Relaxed crystal structures

CrWSi4N8 (Pm), relaxed in r2SCAN:
{"group": "Pm", "cell": {"a": 4.958, "b": 2.875, "c": 10.274, "beta": 99.34}, "sites": [["Cr", "1a", 0, 0, 0], ["W", "1b", 0.5077, 0.5, 0], ["N", "1a", 0.3738, 0, 0.1193], ["N", "1a", 0.2936, 0, 0.8807], ["N", "1b", 0.883, 0.5, 0.1168], ["N", "1b", 0.8044, 0.5, 0.8832], ["Si", "1a", 0.4355, 0, 0.2908], ["Si", "1a", 0.2399, 0, 0.7092], ["Si", "1b", 0.9375, 0.5, 0.2881], ["Si", "1b", 0.7437, 0.5, 0.712], ["N", "1a", 0.7867, 0, 0.3374], ["N", "1a", 0.5597, 0, 0.6625], ["N", "1b", 0.2873, 0.5, 0.3408], ["N", "1b", 0.0579, 0.5, 0.659]]}

GeMo2Si3N8 (P3m1), relaxed in r2SCAN:
{"group": "P3m1", "cell": {"a": 2.92, "c": 20.251}, "sites": [["Mo", "1a", 0, 0, 0.25], ["Mo", "1a", 0, 0, 0.7444], ["N", "1b", "1/3", "2/3", 0.1889], ["N", "1b", "1/3", "2/3", 0.3111], ["Si", "1b", "1/3", "2/3", 0.103], ["Si", "1b", "1/3", "2/3", 0.3968], ["N", "1c", "2/3", "1/3", 0.0794], ["N", "1c", "2/3", "1/3", 0.4208], ["N", "1c", "2/3", "1/3", 0.6834], ["N", "1c", "2/3", "1/3", 0.8053], ["Si", "1c", "2/3", "1/3", 0.5975], ["Ge", "1c", "2/3", "1/3", 0.8966], ["N", "1b", "1/3", "2/3", 0.5739], ["N", "1b", "1/3", "2/3", 0.9282]]}

GeMo2Si3N8 (P3m1), relaxed in r2SCAN:
{"group": "P3m1", "cell": {"a": 2.92, "c": 20.513}, "sites": [["Mo", "1a", 0, 0, 0.25], ["Mo", "1c", "2/3", "1/3", 0.7457], ["N", "1b", "1/3", "2/3", 0.1897], ["N", "1b", "1/3", "2/3", 0.3104], ["Si", "1b", "1/3", "2/3", 0.1049], ["Si", "1b", "1/3", "2/3", 0.3949], ["N", "1c", "2/3", "1/3", 0.0815], ["N", "1c", "2/3", "1/3", 0.4187], ["N", "1a", 0, 0, 0.6854], ["N", "1a", 0, 0, 0.8058], ["Si", "1a", 0, 0, 0.6006], ["Ge", "1a", 0, 0, 0.8959], ["N", "1b", "1/3", "2/3", 0.5772], ["N", "1b", "1/3", "2/3", 0.9272]]}

GeMo2Si3N8 (Pm), relaxed in r2SCAN:
{"group": "Pm", "cell": {"a": 5.06, "b": 2.92, "c": 10.403, "beta": 99.37}, "sites": [["Mo", "1a", 0, 0, 0], ["Mo", "1b", 0.5004, 0.5, -0.0009], ["N", "1a", 0.3725, 0, 0.1173], ["N", "1a", 0.2929, 0, 0.8786], ["N", "1b", 0.8752, 0.5, 0.1225], ["N", "1b", 0.7935, 0.5, 0.8794], ["Ge", "1a", 0.4319, 0, 0.2965], ["Si", "1a", 0.2361, 0, 0.7093], ["Si", "1b", 0.932, 0.5, 0.2924], ["Si", "1b", 0.7368, 0.5, 0.7101], ["N", "1a", 0.7957, 0, 0.344], ["N", "1a", 0.5543, 0, 0.6628], ["N", "1b", 0.2701, 0.5, 0.3517], ["N", "1b", 0.0537, 0.5, 0.6627]]}
